Relaxed structures from a DFT study of MgO (Fm-3m); in tension along [100]

They can include metastable forms, forms that only their symmetry keeps from distorting, and reference structures, such as a clean host or a free molecule. Many lattices were held, and may come from another functional.

The crystal (MgO), relaxed in r2SCAN with its tensile strain held at 1% and its other strains free:
{"group": "I4/mmm", "cell": {"a": 2.96, "c": 4.237}, "sites": [["Mg", "2a", 0, 0, 0], ["O", "2b", 0, 0, 0.5]]}

The crystal (MgO), relaxed in r2SCAN with its tensile strain held at 2.5% and its other strains free:
{"group": "I4/mmm", "cell": {"a": 2.95, "c": 4.3}, "sites": [["Mg", "2a", 0, 0, 0], ["O", "2b", 0, 0, 0.5]]}

The crystal (MgO), relaxed in r2SCAN with its tensile strain held at 5% and its other strains free:
{"group": "I4/mmm", "cell": {"a": 2.936, "c": 4.405}, "sites": [["Mg", "2a", 0, 0, 0], ["O", "2b", 0, 0, 0.5]]}

The crystal (MgO), relaxed in r2SCAN with its tensile strain held at 7.5% and its other strains free:
{"group": "I4/mmm", "cell": {"a": 2.922, "c": 4.51}, "sites": [["Mg", "2a", 0, 0, 0], ["O", "2b", 0, 0, 0.5]]}

The crystal (MgO), relaxed in r2SCAN with its tensile strain held at 10% and its other strains free:
{"group": "I4/mmm", "cell": {"a": 2.911, "c": 4.615}, "sites": [["Mg", "2a", 0, 0, 0], ["O", "2b", 0, 0, 0.5]]}

The crystal (MgO), relaxed in r2SCAN with its tensile strain held at 12.5% and its other strains free:
{"group": "I4/mmm", "cell": {"a": 2.9, "c": 4.72}, "sites": [["Mg", "2a", 0, 0, 0], ["O", "2b", 0, 0, 0.5]]}

The crystal (MgO), relaxed in r2SCAN with its tensile strain held at 15% and its other strains free:
{"group": "I4/mmm", "cell": {"a": 2.891, "c": 4.824}, "sites": [["Mg", "2a", 0, 0, 0], ["O", "2b", 0, 0, 0.5]]}

The crystal (MgO), relaxed in r2SCAN with its tensile strain held at 20% and its other strains free:
{"group": "I4/mmm", "cell": {"a": 2.874, "c": 5.034}, "sites": [["Mg", "2a", 0, 0, 0], ["O", "2b", 0, 0, 0.5]]}

The crystal (MgO), relaxed in r2SCAN with its tensile strain held at 22.5% and its other strains free:
{"group": "I4/mmm", "cell": {"a": 2.867, "c": 5.139}, "sites": [["Mg", "2a", 0, 0, 0], ["O", "2b", 0, 0, 0.5]]}

The crystal (MgO), relaxed in r2SCAN with its tensile strain held at 17.5% and its other strains free:
{"group": "I4/mmm", "cell": {"a": 2.882, "c": 4.929}, "sites": [["Mg", "2a", 0, 0, 0], ["O", "2b", 0, 0, 0.5]]}

The crystal (MgO), relaxed in PBEsol with its tensile strain held at 1% and its other strains free:
{"group": "I4/mmm", "cell": {"a": 2.97, "c": 4.253}, "sites": [["Mg", "2a", 0, 0, 0], ["O", "2b", 0, 0, 0.5]]}

The crystal (MgO), relaxed in PBEsol with its tensile strain held at 2.5% and its other strains free:
{"group": "I4/mmm", "cell": {"a": 2.961, "c": 4.316}, "sites": [["Mg", "2a", 0, 0, 0], ["O", "2b", 0, 0, 0.5]]}

The crystal (MgO), relaxed in PBEsol with its tensile strain held at 5% and its other strains free:
{"group": "I4/mmm", "cell": {"a": 2.946, "c": 4.421}, "sites": [["Mg", "2a", 0, 0, 0], ["O", "2b", 0, 0, 0.5]]}

The crystal (MgO), relaxed in PBEsol with its tensile strain held at 7.5% and its other strains free:
{"group": "I4/mmm", "cell": {"a": 2.933, "c": 4.526}, "sites": [["Mg", "2a", 0, 0, 0], ["O", "2b", 0, 0, 0.5]]}

The crystal (MgO), relaxed in PBEsol with its tensile strain held at 10% and its other strains free:
{"group": "I4/mmm", "cell": {"a": 2.921, "c": 4.632}, "sites": [["Mg", "2a", 0, 0, 0], ["O", "2b", 0, 0, 0.5]]}

The crystal (MgO), relaxed in PBEsol with its tensile strain held at 12.5% and its other strains free:
{"group": "I4/mmm", "cell": {"a": 2.91, "c": 4.737}, "sites": [["Mg", "2a", 0, 0, 0], ["O", "2b", 0, 0, 0.5]]}

The crystal (MgO), relaxed in PBEsol with its tensile strain held at 15% and its other strains free:
{"group": "I4/mmm", "cell": {"a": 2.901, "c": 4.842}, "sites": [["Mg", "2a", 0, 0, 0], ["O", "2b", 0, 0, 0.5]]}

The crystal (MgO), relaxed in PBEsol with its tensile strain held at 20% and its other strains free:
{"group": "I4/mmm", "cell": {"a": 2.884, "c": 5.053}, "sites": [["Mg", "2a", 0, 0, 0], ["O", "2b", 0, 0, 0.5]]}

The crystal (MgO), relaxed in PBEsol with its tensile strain held at 22.5% and its other strains free:
{"group": "I4/mmm", "cell": {"a": 2.878, "c": 5.158}, "sites": [["Mg", "2a", 0, 0, 0], ["O", "2b", 0, 0, 0.5]]}

The crystal (MgO), relaxed in PBEsol with its tensile strain held at 17.5% and its other strains free:
{"group": "I4/mmm", "cell": {"a": 2.892, "c": 4.947}, "sites": [["Mg", "2a", 0, 0, 0], ["O", "2b", 0, 0, 0.5]]}

The crystal (MgO), relaxed in RPBE with its tensile strain held at 1% and its other strains free:
{"group": "I4/mmm", "cell": {"a": 3.026, "c": 4.333}, "sites": [["Mg", "2a", 0, 0, 0], ["O", "2b", 0, 0, 0.5]]}

The crystal (MgO), relaxed in RPBE with its tensile strain held at 2.5% and its other strains free:
{"group": "I4/mmm", "cell": {"a": 3.015, "c": 4.397}, "sites": [["Mg", "2a", 0, 0, 0], ["O", "2b", 0, 0, 0.5]]}

The crystal (MgO), relaxed in RPBE with its tensile strain held at 5% and its other strains free:
{"group": "I4/mmm", "cell": {"a": 2.999, "c": 4.505}, "sites": [["Mg", "2a", 0, 0, 0], ["O", "2b", 0, 0, 0.5]]}

The crystal (MgO), relaxed in RPBE with its tensile strain held at 7.5% and its other strains free:
{"group": "I4/mmm", "cell": {"a": 2.984, "c": 4.612}, "sites": [["Mg", "2a", 0, 0, 0], ["O", "2b", 0, 0, 0.5]]}

The crystal (MgO), relaxed in RPBE with its tensile strain held at 10% and its other strains free:
{"group": "I4/mmm", "cell": {"a": 2.971, "c": 4.719}, "sites": [["Mg", "2a", 0, 0, 0], ["O", "2b", 0, 0, 0.5]]}

The crystal (MgO), relaxed in RPBE with its tensile strain held at 12.5% and its other strains free:
{"group": "I4/mmm", "cell": {"a": 2.959, "c": 4.827}, "sites": [["Mg", "2a", 0, 0, 0], ["O", "2b", 0, 0, 0.5]]}

The crystal (MgO), relaxed in RPBE with its tensile strain held at 15% and its other strains free:
{"group": "I4/mmm", "cell": {"a": 2.948, "c": 4.934}, "sites": [["Mg", "2a", 0, 0, 0], ["O", "2b", 0, 0, 0.5]]}

The crystal (MgO), relaxed in RPBE with its tensile strain held at 20% and its other strains free:
{"group": "I4/mmm", "cell": {"a": 2.93, "c": 5.148}, "sites": [["Mg", "2a", 0, 0, 0], ["O", "2b", 0, 0, 0.5]]}

The crystal (MgO), relaxed in RPBE with its tensile strain held at 22.5% and its other strains free:
{"group": "I4/mmm", "cell": {"a": 2.923, "c": 5.256}, "sites": [["Mg", "2a", 0, 0, 0], ["O", "2b", 0, 0, 0.5]]}

The crystal (MgO), relaxed in RPBE with its tensile strain held at 17.5% and its other strains free:
{"group": "I4/mmm", "cell": {"a": 2.939, "c": 5.041}, "sites": [["Mg", "2a", 0, 0, 0], ["O", "2b", 0, 0, 0.5]]}
